Relaxed structures from a DFT study of Zn at the Σ11 (113)[1-10] symmetric tilt grain boundary in fcc Ir

They can include metastable forms and reference structures, such as a clean host or a free molecule. Learned potentials proposed many of the starting structures, and made any amorphous part.

A periodic cell (Ir107Zn), relaxed in r2SCAN:
108
Lattice="11.5349 0 0 0 11.5349 0 0 0 11.5349" pbc="T T T"
Ir 3.86 0 0.001
Zn 7.689 0 0
Ir 11.519 -0.001 -0.001
Ir 1.922 1.923 0.001
Ir 5.764 1.925 0
Ir 9.615 1.925 0
Ir 0.003 3.848 0
Ir 3.842 3.848 -0.001
Ir 7.689 3.829 0.001
Ir 1.922 5.767 0
Ir 5.768 5.767 0
Ir 9.611 5.767 0.001
Ir 0.002 7.686 0.001
Ir 3.841 7.686 0
Ir 7.69 7.706 0
Ir 1.922 9.612 0
Ir 5.764 9.61 0
Ir 9.614 9.61 0.001
Ir 1.922 0 1.922
Ir 5.764 0 1.926
Ir 9.615 -0.001 1.926
Ir 3.846 1.923 1.923
Ir 7.689 1.925 1.926
Ir 11.533 1.922 1.923
Ir 1.922 3.845 1.926
Ir 5.766 3.843 1.923
Ir 9.611 3.842 1.923
Ir 0 5.767 1.926
Ir 3.844 5.768 1.926
Ir 7.69 5.768 1.922
Ir 1.922 7.689 1.925
Ir 5.767 7.691 1.923
Ir 9.613 7.69 1.923
Ir 3.846 9.612 1.923
Ir 7.689 9.61 1.925
Ir 11.533 9.612 1.923
Ir 0.003 0 3.849
Ir 3.841 0 3.849
Ir 7.689 0 3.83
Ir 1.922 1.925 3.846
Ir 5.766 1.923 3.844
Ir 9.612 1.922 3.844
Ir 3.845 3.844 3.844
Ir 7.689 3.849 3.849
Ir 11.533 3.843 3.844
Ir 1.921 5.767 3.846
Ir 5.764 5.767 3.846
Ir 9.615 5.767 3.846
Ir 3.846 7.691 3.844
Ir 7.689 7.686 3.849
Ir 11.533 7.692 3.844
Ir 1.922 9.61 3.846
Ir 5.767 9.612 3.844
Ir 9.612 9.612 3.844
Ir 1.922 0 5.768
Ir 5.768 0 5.768
Ir 9.611 0 5.768
Ir 0 1.925 5.768
Ir 3.844 1.925 5.768
Ir 7.69 1.922 5.768
Ir 1.922 3.845 5.768
Ir 5.764 3.846 5.768
Ir 9.615 3.846 5.768
Ir 0 5.767 5.767
Ir 3.844 5.768 5.768
Ir 7.689 5.767 5.768
Ir 1.922 7.689 5.768
Ir 5.764 7.689 5.768
Ir 9.615 7.689 5.768
Ir 0 9.61 5.768
Ir 3.844 9.61 5.767
Ir 7.689 9.613 5.767
Ir 0.003 0 7.687
Ir 3.841 0 7.686
Ir 7.69 0 7.705
Ir 1.922 1.925 7.689
Ir 5.767 1.922 7.692
Ir 9.612 1.922 7.692
Ir 3.845 3.843 7.691
Ir 7.689 3.848 7.687
Ir 11.533 3.844 7.691
Ir 1.922 5.768 7.689
Ir 5.764 5.768 7.689
Ir 9.615 5.767 7.69
Ir 3.846 7.692 7.691
Ir 7.689 7.686 7.686
Ir 11.534 7.69 7.691
Ir 1.922 9.609 7.69
Ir 5.767 9.613 7.692
Ir 9.613 9.611 7.691
Ir 1.922 -0.001 9.613
Ir 5.763 0 9.609
Ir 9.615 -0.001 9.609
Ir 3.846 1.922 9.613
Ir 7.689 1.925 9.61
Ir 11.533 1.923 9.612
Ir 1.922 3.845 9.61
Ir 5.766 3.844 9.612
Ir 9.612 3.843 9.612
Ir 0 5.767 9.61
Ir 3.844 5.767 9.61
Ir 7.689 5.767 9.613
Ir 1.922 7.689 9.61
Ir 5.767 7.692 9.613
Ir 9.613 7.691 9.612
Ir 3.846 9.612 9.612
Ir 7.69 9.61 9.61
Ir 11.533 9.612 9.613

A periodic cell (Ir108Zn), relaxed in r2SCAN:
109
Lattice="11.5349 0 0 0 11.5349 0 0 0 11.5349" pbc="T T T"
Ir 0.016 0.01 0.007
Ir 3.833 0.011 0.007
Ir 0.017 3.828 0.007
Ir 3.833 3.828 0.007
Zn 1.925 1.919 1.915
Ir 4.189 1.919 1.916
Ir 7.691 1.919 1.916
Ir 11.195 1.919 1.915
Ir 5.806 3.889 1.916
Ir 9.579 3.889 1.915
Ir 1.924 4.183 1.916
Ir 3.894 5.8 1.915
Ir 7.693 5.77 1.915
Ir 11.489 5.8 1.916
Ir 1.924 7.686 1.916
Ir 5.774 7.686 1.915
Ir 9.609 7.687 1.916
Ir 3.894 9.573 1.916
Ir 7.691 9.603 1.916
Ir 11.489 9.572 1.917
Ir 1.924 11.189 1.916
Ir 5.804 11.484 1.916
Ir 9.578 11.484 1.916
Ir 0.015 0.011 3.825
Ir 3.831 0.01 3.824
Ir 0.015 3.827 3.825
Ir 3.833 3.828 3.824
Ir 7.692 3.85 3.849
Ir 5.779 5.773 3.841
Ir 9.604 5.773 3.842
Ir 3.856 7.686 3.849
Ir 7.691 7.686 3.836
Ir 11.528 7.686 3.848
Ir 5.779 9.6 3.842
Ir 9.604 9.599 3.842
Ir 7.691 11.522 3.849
Ir 5.806 1.919 3.885
Ir 9.578 1.919 3.885
Ir 1.924 5.799 3.885
Ir 1.923 9.572 3.885
Ir 1.925 1.919 4.179
Ir 3.893 1.917 5.798
Ir 7.692 1.918 5.768
Ir 11.49 1.918 5.797
Ir 5.779 3.845 5.77
Ir 9.604 3.846 5.771
Ir 1.924 3.889 5.797
Ir 3.851 5.773 5.77
Ir 7.692 5.766 5.761
Ir 11.531 5.774 5.771
Ir 1.923 7.685 5.766
Ir 5.77 7.686 5.762
Ir 9.611 7.687 5.763
Ir 3.85 9.599 5.771
Ir 7.692 9.607 5.762
Ir 11.533 9.6 5.77
Ir 1.925 11.485 5.797
Ir 5.778 11.528 5.77
Ir 9.604 11.527 5.77
Ir 1.924 1.919 7.684
Ir 5.775 1.92 7.683
Ir 9.608 1.918 7.683
Ir 7.692 3.84 7.684
Ir 3.857 3.85 7.683
Ir 11.527 3.85 7.683
Ir 1.925 5.77 7.683
Ir 5.77 5.765 7.684
Ir 9.613 5.765 7.683
Ir 0.004 7.688 7.683
Ir 3.844 7.685 7.683
Ir 7.691 7.686 7.683
Ir 1.924 9.603 7.683
Ir 5.77 9.608 7.683
Ir 9.613 9.608 7.683
Ir 3.856 11.522 7.684
Ir 7.691 11.533 7.683
Ir 11.526 11.522 7.683
Ir 3.893 1.919 9.57
Ir 7.691 1.919 9.599
Ir 11.489 1.92 9.568
Ir 5.779 3.846 9.596
Ir 9.605 3.845 9.596
Ir 1.923 3.889 9.569
Ir 3.85 5.773 9.596
Ir 7.691 5.765 9.605
Ir 11.533 5.774 9.596
Ir 1.925 7.687 9.6
Ir 5.772 7.686 9.604
Ir 9.613 7.687 9.604
Ir 3.852 9.599 9.596
Ir 7.691 9.607 9.605
Ir 11.532 9.6 9.597
Ir 1.924 11.484 9.57
Ir 5.779 11.527 9.596
Ir 9.604 11.527 9.596
Ir 1.923 1.919 11.187
Ir 5.806 1.919 11.482
Ir 9.577 1.919 11.482
Ir 7.692 3.85 11.517
Ir 1.926 5.801 11.482
Ir 5.779 5.774 11.525
Ir 9.605 5.773 11.524
Ir 3.855 7.687 11.519
Ir 7.692 7.687 11.531
Ir 11.527 7.686 11.518
Ir 1.925 9.573 11.481
Ir 5.779 9.6 11.524
Ir 9.604 9.6 11.525
Ir 7.691 11.522 11.517

A periodic cell (Ir153Zn), relaxed in r2SCAN with the first 21 atoms held:
154
Lattice="9.5158 -4.5086 0 0 9.0173 0 0 0 25.7641" pbc="T T T"
Ir 7.477 -2.276 0
Ir 0.68 2.233 0
Ir 3.399 2.233 0
Ir 6.117 2.233 0
Ir 8.836 2.233 0
Ir 2.039 6.741 0
Ir 4.758 6.741 0
Ir 2.039 0.203 1.291
Ir 4.758 0.203 1.291
Ir 7.477 0.203 1.291
Ir 0.68 4.712 1.291
Ir 3.399 4.712 1.291
Ir 6.117 4.712 1.291
Ir 8.836 4.712 1.291
Ir 2.039 0.203 24.473
Ir 4.758 0.203 24.473
Ir 7.477 0.203 24.473
Ir 0.68 4.712 24.473
Ir 3.399 4.712 24.473
Ir 6.117 4.712 24.473
Ir 8.836 4.712 24.473
Ir 6.12 -1.837 2.347
Ir 8.838 -1.839 2.343
Ir 2.041 2.669 2.343
Ir 4.761 2.669 2.342
Ir 7.478 2.671 2.347
Ir 0.681 7.178 2.343
Ir 3.401 7.178 2.343
Ir 0.678 0.619 3.557
Ir 3.397 0.619 3.557
Ir 6.117 0.621 3.557
Ir 8.835 0.621 3.557
Ir 2.038 5.128 3.559
Ir 4.757 5.129 3.558
Ir 7.475 5.129 3.557
Ir 4.757 -1.437 4.696
Ir 7.482 -1.436 4.705
Ir 0.68 3.072 4.694
Ir 3.396 3.073 4.694
Ir 6.11 3.073 4.705
Ir 8.836 3.072 4.697
Ir 2.038 7.581 4.697
Ir 8.84 -3.481 5.862
Ir 2.04 1.026 5.869
Ir 4.756 1.026 5.862
Ir 7.478 1.025 5.865
Ir 0.682 5.534 5.869
Ir 3.399 5.534 5.869
Ir 6.119 5.535 5.865
Ir 3.399 -1.027 7.018
Ir 6.116 -1.024 7.016
Ir 8.831 -1.024 7.014
Ir 2.038 3.486 7.026
Ir 4.761 3.484 7.013
Ir 7.476 3.484 7.015
Ir 0.677 7.991 7.018
Ir 7.483 -3.078 8.192
Ir 0.685 1.443 8.188
Ir 3.396 1.443 8.188
Ir 6.113 1.431 8.193
Ir 8.838 1.439 8.189
Ir 4.758 5.946 8.191
Ir 2.041 5.952 8.21
Ir 2.04 -0.623 9.336
Ir 4.756 -0.613 9.323
Ir 7.479 -0.616 9.322
Ir 0.681 3.89 9.319
Ir 3.399 3.891 9.319
Ir 6.118 3.893 9.323
Ir 8.839 3.896 9.323
Ir 6.116 -2.667 10.54
Ir 8.851 -2.652 10.542
Ir 2.038 1.838 10.539
Ir 7.476 1.841 10.539
Ir 4.74 1.856 10.54
Ir 0.671 6.357 10.539
Ir 3.404 6.358 10.536
Ir 0.675 -0.196 11.597
Ir 3.404 -0.197 11.597
Ir 6.112 -0.195 11.588
Ir 8.821 -0.21 11.586
Zn 2.039 4.324 11.614
Ir 4.771 4.299 11.586
Ir 7.481 4.313 11.588
Ir 4.755 -2.244 12.873
Ir 7.48 -2.232 12.881
Ir 0.668 2.284 12.878
Ir 3.416 2.283 12.88
Ir 6.12 2.277 12.881
Ir 8.844 2.264 12.872
Ir 2.042 6.801 12.897
Ir 0.679 -0.204 14.175
Ir 3.405 -0.203 14.175
Ir 6.117 -0.206 14.171
Ir 8.844 -0.203 14.165
Ir 2.04 4.321 14.166
Ir 4.755 4.306 14.165
Ir 7.482 4.302 14.171
Ir 6.119 -2.67 15.221
Ir 8.839 -2.669 15.224
Ir 2.039 1.847 15.196
Ir 4.756 1.84 15.225
Ir 7.476 1.838 15.22
Ir 3.396 6.35 15.217
Ir 0.683 6.35 15.216
Ir 2.041 -0.619 16.439
Ir 4.762 -0.618 16.439
Ir 7.477 -0.616 16.433
Ir 0.681 3.887 16.44
Ir 3.402 3.888 16.439
Ir 6.12 3.893 16.434
Ir 8.836 3.891 16.439
Ir 7.477 -3.069 17.575
Ir 0.682 1.437 17.574
Ir 3.397 1.436 17.574
Ir 6.117 1.439 17.575
Ir 8.837 1.439 17.573
Ir 2.04 5.947 17.574
Ir 4.758 5.947 17.573
Ir 3.4 -1.025 18.746
Ir 6.12 -1.026 18.746
Ir 8.84 -1.024 18.739
Ir 2.04 3.484 18.743
Ir 4.755 3.485 18.738
Ir 7.476 3.483 18.745
Ir 0.68 7.993 18.746
Ir 8.838 -3.483 19.896
Ir 2.041 1.025 19.897
Ir 4.76 1.026 19.896
Ir 7.478 1.025 19.897
Ir 0.682 5.535 19.898
Ir 3.4 5.535 19.898
Ir 6.119 5.534 19.897
Ir 4.76 -1.438 21.068
Ir 7.48 -1.437 21.067
Ir 0.682 3.071 21.068
Ir 3.402 3.071 21.068
Ir 6.119 3.071 21.067
Ir 8.838 3.07 21.068
Ir 2.041 7.579 21.07
Ir 0.681 0.619 22.206
Ir 3.4 0.619 22.206
Ir 6.118 0.619 22.204
Ir 8.837 0.619 22.206
Ir 2.04 5.128 22.206
Ir 4.759 5.128 22.205
Ir 7.478 5.128 22.205
Ir 6.12 -1.839 23.423
Ir 8.838 -1.838 23.421
Ir 2.041 2.671 23.42
Ir 4.76 2.67 23.421
Ir 7.479 2.67 23.423
Ir 0.681 7.178 23.421
Ir 3.401 7.179 23.421

A periodic cell (Ir153Zn), relaxed in r2SCAN with the first 21 atoms held:
154
Lattice="9.5158 -4.5086 0 0 9.0173 0 0 0 25.7641" pbc="T T T"
Ir 7.477 -2.276 0
Ir 0.68 2.233 0
Ir 3.399 2.233 0
Ir 6.117 2.233 0
Ir 8.836 2.233 0
Ir 2.039 6.741 0
Ir 4.758 6.741 0
Ir 2.039 0.203 1.291
Ir 4.758 0.203 1.291
Ir 7.477 0.203 1.291
Ir 0.68 4.712 1.291
Ir 3.399 4.712 1.291
Ir 6.117 4.712 1.291
Ir 8.836 4.712 1.291
Ir 2.039 0.203 24.473
Ir 4.758 0.203 24.473
Ir 7.477 0.203 24.473
Ir 0.68 4.712 24.473
Ir 3.399 4.712 24.473
Ir 6.117 4.712 24.473
Ir 8.836 4.712 24.473
Ir 6.12 -1.839 2.344
Ir 8.838 -1.838 2.346
Ir 2.041 2.671 2.342
Ir 4.761 2.67 2.343
Ir 7.479 2.671 2.345
Ir 0.682 7.178 2.343
Ir 3.4 7.178 2.343
Ir 0.679 0.621 3.557
Ir 3.398 0.62 3.556
Ir 6.116 0.621 3.557
Ir 8.834 0.621 3.558
Ir 2.038 5.129 3.558
Ir 4.757 5.129 3.557
Ir 7.477 5.13 3.557
Ir 4.757 -1.437 4.694
Ir 7.476 -1.435 4.697
Ir 0.679 3.074 4.695
Ir 3.398 3.072 4.697
Ir 6.116 3.074 4.696
Ir 8.835 3.073 4.696
Ir 2.039 7.581 4.694
Ir 8.842 -3.481 5.873
Ir 2.041 1.027 5.864
Ir 4.758 1.026 5.863
Ir 7.473 1.027 5.874
Ir 0.681 5.535 5.865
Ir 3.4 5.534 5.867
Ir 6.119 5.534 5.865
Ir 3.398 -1.023 7.017
Ir 6.115 -1.024 7.012
Ir 8.834 -1.022 7.019
Ir 2.038 3.484 7.02
Ir 4.758 3.485 7.02
Ir 7.478 3.487 7.018
Ir 0.68 7.994 7.011
Ir 7.479 -3.072 8.186
Ir 0.677 1.441 8.185
Ir 3.4 1.441 8.187
Ir 6.123 1.44 8.183
Ir 8.837 1.438 8.186
Ir 2.039 5.947 8.185
Ir 4.761 5.947 8.186
Ir 2.045 -0.614 9.325
Ir 4.755 -0.613 9.325
Ir 7.471 -0.624 9.333
Ir 0.683 3.893 9.33
Ir 3.4 3.886 9.342
Ir 6.117 3.894 9.33
Ir 8.846 3.884 9.333
Ir 6.119 -2.659 10.531
Ir 8.841 -2.661 10.537
Ir 2.035 1.842 10.54
Ir 4.76 1.843 10.539
Ir 7.469 1.848 10.537
Ir 3.397 6.338 10.532
Ir 0.676 6.358 10.53
Ir 0.692 -0.188 11.594
Ir 3.398 -0.215 11.597
Ir 6.104 -0.187 11.594
Ir 8.837 -0.199 11.592
Ir 2.046 4.322 11.597
Ir 4.751 4.321 11.598
Ir 7.476 4.31 11.592
Ir 4.777 -2.236 12.88
Ir 7.479 -2.234 12.881
Zn 3.401 2.208 12.882
Ir 0.656 2.292 12.88
Ir 6.147 2.293 12.88
Ir 8.839 2.275 12.88
Ir 2.026 6.782 12.879
Ir 0.695 -0.192 14.17
Ir 3.401 -0.22 14.166
Ir 6.107 -0.19 14.17
Ir 8.84 -0.203 14.172
Ir 2.049 4.317 14.165
Ir 4.753 4.318 14.165
Ir 7.479 4.308 14.172
Ir 6.12 -2.661 15.232
Ir 8.842 -2.663 15.226
Ir 2.036 1.841 15.225
Ir 4.762 1.84 15.223
Ir 7.471 1.846 15.226
Ir 3.399 6.335 15.23
Ir 0.677 6.356 15.231
Ir 2.046 -0.614 16.438
Ir 4.754 -0.614 16.438
Ir 7.471 -0.625 16.43
Ir 0.684 3.893 16.433
Ir 3.4 3.885 16.422
Ir 6.117 3.892 16.433
Ir 8.845 3.883 16.43
Ir 7.478 -3.072 17.577
Ir 0.676 1.44 17.58
Ir 3.398 1.439 17.576
Ir 6.122 1.44 17.579
Ir 8.836 1.436 17.576
Ir 2.038 5.946 17.577
Ir 4.76 5.946 17.577
Ir 3.4 -1.024 18.746
Ir 8.835 -1.023 18.745
Ir 2.04 3.483 18.744
Ir 4.759 3.483 18.744
Ir 7.479 3.486 18.745
Ir 6.117 -1.025 18.752
Ir 0.682 7.992 18.751
Ir 8.843 -3.482 19.889
Ir 2.041 1.025 19.9
Ir 4.759 1.026 19.899
Ir 7.474 1.026 19.89
Ir 0.681 5.534 19.898
Ir 3.4 5.533 19.897
Ir 6.12 5.533 19.897
Ir 4.76 -1.438 21.07
Ir 7.479 -1.437 21.067
Ir 0.682 3.072 21.068
Ir 3.401 3.07 21.067
Ir 6.119 3.072 21.068
Ir 8.838 3.071 21.067
Ir 2.042 7.579 21.07
Ir 0.68 0.619 22.206
Ir 3.4 0.619 22.207
Ir 6.119 0.62 22.206
Ir 8.836 0.62 22.205
Ir 2.04 5.128 22.205
Ir 4.758 5.128 22.207
Ir 7.478 5.128 22.206
Ir 6.12 -1.839 23.42
Ir 8.838 -1.838 23.419
Ir 2.041 2.67 23.421
Ir 4.761 2.67 23.421
Ir 7.478 2.671 23.418
Ir 0.681 7.178 23.421
Ir 3.401 7.178 23.421

A periodic cell (Ir153Zn), relaxed in r2SCAN with the first 21 atoms held:
154
Lattice="9.5158 -4.5086 0 0 9.0173 0 0 0 25.7641" pbc="T T T"
Ir 7.477 -2.276 0
Ir 0.68 2.233 0
Ir 3.399 2.233 0
Ir 6.117 2.233 0
Ir 8.836 2.233 0
Ir 2.039 6.741 0
Ir 4.758 6.741 0
Ir 2.039 0.203 1.291
Ir 4.758 0.203 1.291
Ir 7.477 0.203 1.291
Ir 0.68 4.712 1.291
Ir 3.399 4.712 1.291
Ir 6.117 4.712 1.291
Ir 8.836 4.712 1.291
Ir 2.039 0.203 24.473
Ir 4.758 0.203 24.473
Ir 7.477 0.203 24.473
Ir 0.68 4.712 24.473
Ir 3.399 4.712 24.473
Ir 6.117 4.712 24.473
Ir 8.836 4.712 24.473
Ir 6.12 -1.839 2.343
Ir 2.042 2.669 2.34
Ir 4.759 2.669 2.34
Ir 0.682 7.178 2.343
Ir 3.401 7.178 2.344
Ir 8.843 -1.838 2.353
Ir 7.474 2.67 2.352
Ir 0.68 0.621 3.554
Ir 3.398 0.618 3.559
Ir 6.115 0.621 3.554
Ir 8.834 0.622 3.557
Ir 2.038 5.127 3.559
Ir 4.757 5.127 3.559
Ir 7.477 5.13 3.557
Ir 4.759 -1.438 4.695
Ir 7.476 -1.437 4.694
Ir 0.675 3.073 4.691
Ir 3.397 3.074 4.694
Ir 6.119 3.072 4.69
Ir 8.835 3.072 4.695
Ir 2.037 7.579 4.695
Ir 8.842 -3.489 5.872
Ir 2.044 1.031 5.865
Ir 4.756 1.032 5.864
Ir 7.473 1.019 5.872
Ir 0.681 5.535 5.867
Ir 3.4 5.538 5.882
Ir 6.119 5.535 5.869
Ir 3.397 -1.031 7.018
Ir 6.115 -1.016 7.013
Ir 8.839 -1.021 7.016
Ir 2.033 3.482 7.009
Ir 4.763 3.483 7.008
Ir 7.472 3.487 7.015
Ir 0.68 8.001 7.012
Ir 7.476 -3.067 8.187
Ir 3.401 1.432 8.192
Ir 8.84 1.441 8.187
Ir 0.694 1.452 8.19
Ir 6.105 1.452 8.19
Ir 2.041 5.949 8.187
Ir 4.759 5.949 8.187
Ir 2.036 -0.617 9.324
Ir 4.765 -0.616 9.325
Ir 7.472 -0.615 9.324
Ir 0.672 3.895 9.323
Zn 3.4 3.884 9.301
Ir 6.128 3.894 9.322
Ir 8.844 3.893 9.325
Ir 6.103 -2.682 10.535
Ir 8.835 -2.664 10.538
Ir 2.033 1.844 10.543
Ir 4.76 1.845 10.542
Ir 7.474 1.843 10.536
Ir 0.691 6.335 10.536
Ir 3.398 6.356 10.542
Ir 0.68 -0.203 11.592
Ir 3.398 -0.192 11.589
Ir 6.117 -0.204 11.592
Ir 8.833 -0.201 11.592
Ir 2.05 4.311 11.584
Ir 4.748 4.314 11.585
Ir 7.48 4.307 11.592
Ir 4.758 -2.229 12.882
Ir 7.473 -2.221 12.87
Ir 0.677 2.281 12.881
Ir 3.401 2.277 12.856
Ir 6.125 2.282 12.88
Ir 8.845 2.287 12.87
Ir 2.044 6.787 12.882
Ir 0.682 -0.203 14.172
Ir 3.401 -0.207 14.171
Ir 6.12 -0.203 14.173
Ir 8.84 -0.203 14.173
Ir 2.041 4.3 14.171
Ir 4.759 4.299 14.17
Ir 7.478 4.307 14.171
Ir 6.118 -2.671 15.224
Ir 8.835 -2.671 15.221
Ir 2.038 1.839 15.219
Ir 4.76 1.839 15.219
Ir 7.479 1.838 15.22
Ir 0.68 6.347 15.224
Ir 3.399 6.348 15.219
Ir 2.041 -0.618 16.436
Ir 4.76 -0.618 16.436
Ir 7.478 -0.618 16.438
Ir 0.68 3.889 16.439
Ir 3.4 3.896 16.425
Ir 6.12 3.889 16.438
Ir 8.838 3.89 16.439
Ir 7.477 -3.071 17.575
Ir 0.68 1.439 17.574
Ir 3.398 1.44 17.573
Ir 6.117 1.439 17.574
Ir 8.836 1.438 17.575
Ir 2.039 5.947 17.575
Ir 4.758 5.947 17.575
Ir 3.399 -1.024 18.746
Ir 6.117 -1.025 18.746
Ir 8.837 -1.025 18.747
Ir 2.042 3.484 18.744
Ir 4.756 3.484 18.742
Ir 7.477 3.483 18.747
Ir 0.681 7.992 18.746
Ir 8.839 -3.483 19.896
Ir 2.041 1.026 19.896
Ir 4.76 1.026 19.896
Ir 7.478 1.026 19.896
Ir 0.682 5.533 19.897
Ir 3.4 5.534 19.896
Ir 6.119 5.533 19.896
Ir 4.76 -1.438 21.068
Ir 7.479 -1.437 21.068
Ir 0.681 3.071 21.069
Ir 3.401 3.071 21.068
Ir 6.121 3.071 21.069
Ir 8.838 3.071 21.068
Ir 2.041 7.579 21.068
Ir 0.68 0.619 22.206
Ir 3.4 0.619 22.206
Ir 6.119 0.619 22.206
Ir 8.837 0.619 22.205
Ir 2.041 5.128 22.206
Ir 4.759 5.128 22.206
Ir 7.478 5.128 22.206
Ir 6.119 -1.838 23.42
Ir 8.839 -1.838 23.421
Ir 2.041 2.67 23.421
Ir 4.76 2.67 23.421
Ir 7.479 2.67 23.422
Ir 0.683 7.179 23.418
Ir 3.401 7.179 23.422

A periodic cell (Ir153Zn), relaxed in r2SCAN with the first 21 atoms held:
154
Lattice="9.5158 -4.5086 0 0 9.0173 0 0 0 25.7641" pbc="T T T"
Ir 7.477 -2.276 0
Ir 0.68 2.233 0
Ir 3.399 2.233 0
Ir 6.117 2.233 0
Ir 8.836 2.233 0
Ir 2.039 6.741 0
Ir 4.758 6.741 0
Ir 2.039 0.203 1.291
Ir 4.758 0.203 1.291
Ir 7.477 0.203 1.291
Ir 0.68 4.712 1.291
Ir 3.399 4.712 1.291
Ir 6.117 4.712 1.291
Ir 8.836 4.712 1.291
Ir 2.039 0.203 24.473
Ir 4.758 0.203 24.473
Ir 7.477 0.203 24.473
Ir 0.68 4.712 24.473
Ir 3.399 4.712 24.473
Ir 6.117 4.712 24.473
Ir 8.836 4.712 24.473
Ir 6.12 -1.838 2.343
Ir 8.839 -1.838 2.342
Ir 2.043 2.669 2.343
Ir 4.761 2.67 2.343
Ir 7.479 2.67 2.342
Ir 0.683 7.177 2.341
Ir 3.401 7.177 2.341
Ir 0.678 0.62 3.555
Ir 3.397 0.619 3.555
Ir 6.11 0.62 3.562
Ir 8.836 0.619 3.557
Ir 2.038 5.128 3.558
Ir 4.757 5.128 3.558
Ir 7.482 5.129 3.563
Ir 4.756 -1.438 4.69
Ir 7.474 -1.437 4.693
Ir 0.68 3.07 4.697
Ir 3.398 3.071 4.697
Ir 6.119 3.072 4.692
Ir 8.837 3.07 4.691
Ir 2.039 7.579 4.697
Ir 8.832 -3.484 5.859
Ir 2.041 1.025 5.866
Ir 4.765 1.024 5.86
Ir 7.479 1.025 5.863
Ir 0.679 5.533 5.865
Ir 3.402 5.532 5.865
Ir 6.118 5.534 5.863
Ir 3.397 -1.021 7.012
Ir 6.114 -1.033 7.025
Ir 8.832 -1.026 7.018
Ir 2.038 3.487 7.029
Ir 4.76 3.483 7.017
Ir 7.478 3.476 7.024
Ir 0.679 7.997 7.012
Ir 7.482 -3.07 8.187
Ir 0.68 1.438 8.179
Ir 3.401 1.438 8.178
Ir 6.114 1.438 8.188
Ir 8.839 1.441 8.185
Ir 2.041 5.947 8.186
Ir 4.757 5.949 8.186
Ir 2.04 -0.623 9.326
Ir 4.744 -0.606 9.329
Ir 7.478 -0.618 9.326
Ir 0.68 3.889 9.323
Ir 3.401 3.887 9.323
Ir 6.118 3.89 9.326
Ir 8.853 3.903 9.33
Ir 6.107 -2.669 10.543
Ir 8.834 -2.671 10.541
Ir 4.757 1.838 10.541
Ir 7.484 1.84 10.543
Zn 2.039 1.851 10.539
Ir 0.672 6.349 10.537
Ir 3.402 6.349 10.537
Ir 0.682 -0.203 11.589
Ir 3.396 -0.204 11.589
Ir 6.114 -0.201 11.59
Ir 8.85 -0.219 11.586
Ir 2.039 4.313 11.583
Ir 4.744 4.29 11.586
Ir 7.479 4.308 11.59
Ir 4.752 -2.231 12.891
Ir 7.486 -2.232 12.88
Ir 0.679 2.288 12.903
Ir 3.404 2.288 12.902
Ir 6.113 2.276 12.881
Ir 8.848 2.276 12.891
Ir 2.042 6.785 12.877
Ir 0.684 -0.19 14.165
Ir 3.4 -0.19 14.165
Ir 6.119 -0.201 14.169
Ir 8.835 -0.19 14.167
Ir 2.041 4.289 14.17
Ir 4.764 4.32 14.166
Ir 7.481 4.309 14.169
Ir 6.118 -2.668 15.222
Ir 8.834 -2.666 15.233
Ir 2.04 1.842 15.222
Ir 4.763 1.843 15.231
Ir 7.478 1.841 15.222
Ir 0.682 6.353 15.22
Ir 3.397 6.353 15.22
Ir 2.041 -0.619 16.438
Ir 4.758 -0.618 16.438
Ir 7.478 -0.615 16.437
Ir 0.681 3.893 16.441
Ir 3.4 3.893 16.44
Ir 6.12 3.893 16.437
Ir 8.839 3.89 16.438
Ir 7.48 -3.067 17.57
Ir 0.681 1.44 17.578
Ir 3.399 1.44 17.577
Ir 6.115 1.442 17.57
Ir 8.837 1.441 17.576
Ir 2.04 5.949 17.575
Ir 4.757 5.95 17.576
Ir 3.399 -1.022 18.747
Ir 6.118 -1.023 18.746
Ir 8.837 -1.022 18.747
Ir 2.04 3.486 18.745
Ir 4.759 3.487 18.747
Ir 7.477 3.486 18.746
Ir 0.681 7.995 18.747
Ir 8.837 -3.482 19.899
Ir 2.041 1.026 19.899
Ir 4.76 1.027 19.899
Ir 7.478 1.027 19.897
Ir 0.681 5.535 19.898
Ir 3.401 5.535 19.898
Ir 6.12 5.536 19.897
Ir 4.76 -1.437 21.068
Ir 7.479 -1.436 21.068
Ir 0.682 3.071 21.068
Ir 3.401 3.072 21.068
Ir 6.12 3.072 21.068
Ir 8.838 3.072 21.068
Ir 2.041 7.58 21.068
Ir 0.68 0.62 22.207
Ir 3.4 0.62 22.207
Ir 6.118 0.62 22.206
Ir 8.838 0.62 22.208
Ir 2.04 5.128 22.206
Ir 4.758 5.129 22.207
Ir 7.478 5.129 22.206
Ir 6.119 -1.838 23.422
Ir 8.838 -1.838 23.422
Ir 2.042 2.67 23.421
Ir 4.76 2.671 23.421
Ir 7.479 2.671 23.422
Ir 0.682 7.179 23.422
Ir 3.4 7.179 23.421
